Computed properties of FrCuAs (C2/m)

The starting structure is a guess, made by putting other elements into another crystal's structure, with its cell estimated from like compounds, by learned potentials and a fit to DFT's volumes.

Method
The geometry is from r2SCAN (our DFT code, 500 eV cutoff) under symmetry constraints. Single-point runs followed with the hybrid HSE06 (our DFT code). Values from PBEsol (our DFT code) and the machine-learned potential PET-MAD-S 1.6 follow a separate relaxation.

Computing times, on virtual CPUs of a shared AMD EPYC server
Method | k-points | One run
r2SCAN (our DFT code) | 10×10×6 | 1.7 min on 2 CPUs
r2SCAN (VASP) | 10×10×6 | not given
PBEsol (our DFT code) | 10×10×6 | 2.5 min on 1 CPU
r2SCAN+SOC (our DFT code) | 10×10×6 | 4.1 min on 6 CPUs
TM (VASP) | 10×10×6 | not given
HSE06 (our DFT code) | 10×10×6 | 82 s on 16 CPUs
PET-MAD-S 1.6 | n/a | under 1 s on 1 CPU
One run is the wall time to compute the 6-atom cell from scratch, at fixed geometry with those k-points, plus any analysis of its bands, orbitals and charges, which differs between methods.

HSE06 tends to make a metal's bands too wide and its moments too large, so a GGA is often nearer to measurement. The density of states is a broadened average over interpolated bands, and can be 20% or more from the value at the Fermi level itself.

Properties
Property | r2SCAN | HSE06 | PBEsol | PET-MAD-S 1.6
Formation energy (eV/atom) | −0.339 | n/a | −0.203 | −0.344
Volume per atom (Å³) | 32.58 | n/a | 30.92 | 31.91
Bulk modulus (GPa) | n/a | n/a | 23 | 25
Density of states at E_F (states/eV per atom) | 0.62 | 0.30 | 0.69 | n/a
Shear modulus (GPa) | n/a | n/a | 11 | 11
Debye temperature from elasticity (K) | n/a | n/a | 138 | 139
Highest phonon at Γ (cm⁻¹) | n/a | n/a | 307 | 296

It has no band gap in r2SCAN. It has none in HSE06 either.

Stability
At 0 K, PBEsol finds no imaginary vibration at the zone centre.

Structure
data_FrCuAs
_symmetry_space_group_name_H-M 'C2/m'
_symmetry_Int_Tables_number 12
_cell_length_a 14.302
_cell_length_b 4.183
_cell_length_c 6.887
_cell_angle_alpha 90
_cell_angle_beta 108.36
_cell_angle_gamma 90
loop_
_atom_site_label
_atom_site_fract_x
_atom_site_fract_y
_atom_site_fract_z
Cu1 0.7895 0 0.0931
As1 0.3596 0 0.1885
Fr1 0.0964 0 0.3055